Relaxed structures: R-3m KYS2(0001) on R-3c Al2O3(0001)

4 cells of KYS2(0001) on 3 of Al2O3(0001), with [11-20] along [10-10]; the film is strained by +2.1% and +2.1% in the plane and −1.4% along its normal. The learned potential PET-MAD placed the film on the substrate, for up to three pairs of terminations. DFT then relaxed up to 6 Å on each side of the interface, with the rest of the substrate held and the rest of the film rigid, and the same atoms of each slab alone.

The interface (48 Al, 12 K, 72 O, 24 S and 12 Y atoms), relaxed in r2SCAN+rVV10:
168
Lattice="0 8.2256 0 -7.1236 -4.1128 0 0 0 51.2" pbc="T T F"
Al -2.374 -1.37 6.562
Al -4.748 2.742 6.562
Al 0.001 2.742 6.562
O -6.32 -2.845 6.755
O -4.053 -1.332 6.754
O -6.249 0.062 6.755
O -1.5 0.062 6.755
O -3.945 1.268 6.755
O -6.427 2.781 6.754
O -1.678 2.781 6.754
O -3.874 4.175 6.755
O -1.571 5.381 6.755
Al -2.374 1.37 7.638
Al -4.749 5.483 7.638
Al 0 5.483 7.638
Al -4.749 0 7.901
Al 0 0 7.901
Al -2.374 4.112 7.901
O -5.489 -1.463 8.901
O -3.112 0.089 8.902
O -5.646 1.371 8.903
O -0.896 1.371 8.903
O -3.115 2.649 8.901
O -5.486 4.202 8.902
O -0.737 4.202 8.902
O -3.271 5.484 8.903
O -0.74 6.762 8.901
Al -4.749 2.741 9.776
Al 0 2.741 9.776
Al -2.374 6.854 9.776
Al -4.749 -2.742 10.233
Al -2.375 1.371 10.233
Al 0 5.484 10.233
O -6.396 -2.631 11.079
O -3.829 -1.371 11.079
O -6.396 -0.111 11.079
O -1.647 -0.111 11.079
O -4.022 1.482 11.079
O -6.203 2.742 11.079
O -1.454 2.742 11.079
O -4.022 4.001 11.079
O -1.647 5.595 11.079
Al -4.749 0 11.917
Al 0 0 11.917
Al -2.374 4.113 11.917
Al -2.374 -1.371 12.399
Al -4.749 2.742 12.399
Al 0 2.742 12.399
O -5.476 -1.259 13.238
O -3.295 0 13.238
O -5.476 1.26 13.238
O -0.727 1.259 13.238
O -3.102 2.853 13.238
O -5.669 4.113 13.238
O -0.92 4.113 13.238
O -3.102 5.372 13.238
O -0.727 6.966 13.238
Al -4.749 -2.742 14.075
Al -2.374 1.371 14.075
Al 0 5.484 14.075
Al -4.749 0 14.558
Al 0 0 14.558
Al -2.374 4.113 14.558
O -6.203 -2.742 15.396
O -4.022 -1.482 15.396
O -6.396 0.111 15.396
O -1.647 0.111 15.396
O -3.829 1.371 15.396
O -6.396 2.63 15.396
O -1.647 2.631 15.396
O -4.022 4.224 15.396
O -1.454 5.484 15.396
Al -2.374 -1.371 16.234
Al -4.749 2.742 16.234
Al 0 2.742 16.234
Al -4.749 -2.742 16.717
Al -2.374 1.371 16.717
Al 0 5.484 16.717
O -5.669 -1.371 17.555
O -3.102 -0.111 17.555
O -5.476 1.482 17.555
O -0.727 1.482 17.555
O -3.295 2.742 17.555
O -5.476 4.001 17.555
O -0.727 4.001 17.555
O -3.102 5.595 17.555
O -0.92 6.855 17.555
Al -4.763 0.03 18.425
Al -7.093 4.115 18.421
Al -2.391 4.085 18.408
Al -2.372 6.854 18.734
Al -7.115 -1.372 18.91
Al -4.753 2.744 18.892
O -6.385 -2.867 19.727
O -6.189 0.009 19.729
O -4.014 1.28 19.732
O -6.394 2.839 19.739
O -1.662 2.854 19.717
O -3.844 4.106 19.736
O -3.916 -1.307 19.799
O -1.535 -0.053 19.782
O -1.65 5.477 19.786
Al -7.092 1.369 20.791
Al -2.381 1.41 20.761
Al -4.777 5.458 20.819
Al -2.365 4.076 21.02
Al -7.107 -4.093 21.05
Al -4.783 0.008 21.069
Al -2.401 -1.373 21.239
O -3.158 0.087 21.816
O -3.221 5.434 21.833
O -5.486 -1.414 21.886
O -5.619 1.334 21.941
O -0.825 1.393 21.852
O -5.554 4.188 21.943
O -0.761 4.153 21.851
O -0.762 6.826 21.859
O -3.081 2.705 21.96
Al -4.748 2.743 22.298
Al -7.082 -1.355 22.573
K -1.891 0.488 23.918
K -1.743 5.24 23.914
S -0.248 2.838 25.046
S -4.094 0.882 25.707
S -4.04 4.968 25.709
S -0.462 7.019 25.808
Y -6.381 -3.251 26.984
Y -6.388 0.863 27.032
Y -2.892 -1.202 27.149
Y -2.983 2.912 27.079
S -5.291 -1.203 28.523
S -1.644 0.924 28.481
S -5.25 2.913 28.536
S -1.651 4.904 28.495
K -4.054 0.857 30.634
K -0.492 2.914 30.634
K -4.054 4.97 30.634
K -0.492 7.026 30.634
S -6.429 -3.255 32.766
S -2.867 -1.199 32.766
S -6.429 0.858 32.766
S -2.867 2.914 32.766
Y -5.24 -1.199 34.219
Y -1.678 0.857 34.219
Y -5.24 2.914 34.219
Y -1.678 4.97 34.219
S -4.054 0.857 35.672
S -0.492 2.913 35.672
S -4.054 4.969 35.672
S -0.492 7.026 35.672
K -6.428 -3.256 37.804
K -2.866 -1.199 37.804
K -6.428 0.857 37.804
K -2.866 2.914 37.804
S -5.221 -1.199 39.917
S -1.701 0.858 39.919
S -5.221 2.914 39.917
S -1.701 4.971 39.919
Y -0.468 2.911 41.34
Y -0.468 7.024 41.34
Y -4.079 0.853 41.405
Y -4.079 4.965 41.405
S -6.442 -3.255 42.797
S -2.848 -1.201 42.844
S -6.442 0.858 42.797
S -2.848 2.912 42.844
K -1.649 0.854 44.652
K -1.649 4.966 44.652

The strained slab of R-3m KYS2(0001) alone (12 K, 24 S and 12 Y atoms), relaxed in r2SCAN+rVV10:
48
Lattice="0 8.2256 0 -7.1236 -4.1128 0 0 0 34.56" pbc="T T F"
K -1.697 0.867 6.866
K -1.697 4.98 6.866
S -0.494 2.924 8.643
S -0.494 7.037 8.643
S -4.027 0.869 8.688
S -4.027 4.981 8.688
Y -6.386 -3.246 10.087
Y -2.879 -1.189 10.143
Y -6.386 0.867 10.087
Y -2.879 2.924 10.143
S -5.249 -1.19 11.565
S -1.646 0.867 11.568
S -5.249 2.923 11.565
S -1.646 4.98 11.568
K -4.04 0.868 13.694
K -0.478 2.925 13.694
K -4.04 4.981 13.694
K -0.478 7.037 13.694
S -6.415 -3.244 15.826
S -2.853 -1.188 15.826
S -6.415 0.869 15.826
S -2.853 2.925 15.826
Y -5.226 -1.188 17.279
Y -1.664 0.869 17.279
Y -5.226 2.925 17.279
Y -1.664 4.981 17.279
S -4.04 0.868 18.732
S -0.478 2.924 18.732
S -4.04 4.981 18.732
S -0.478 7.037 18.732
K -6.414 -3.244 20.864
K -2.853 -1.188 20.864
K -6.414 0.868 20.864
K -2.853 2.925 20.864
S -5.207 -1.188 22.977
S -1.688 0.869 22.979
S -5.207 2.925 22.977
S -1.688 4.982 22.979
Y -0.454 2.922 24.4
Y -0.454 7.035 24.4
Y -4.065 0.864 24.465
Y -4.065 4.976 24.465
S -6.428 -3.244 25.857
S -2.834 -1.19 25.904
S -6.428 0.869 25.857
S -2.834 2.923 25.904
K -1.635 0.865 27.712
K -1.635 4.978 27.712
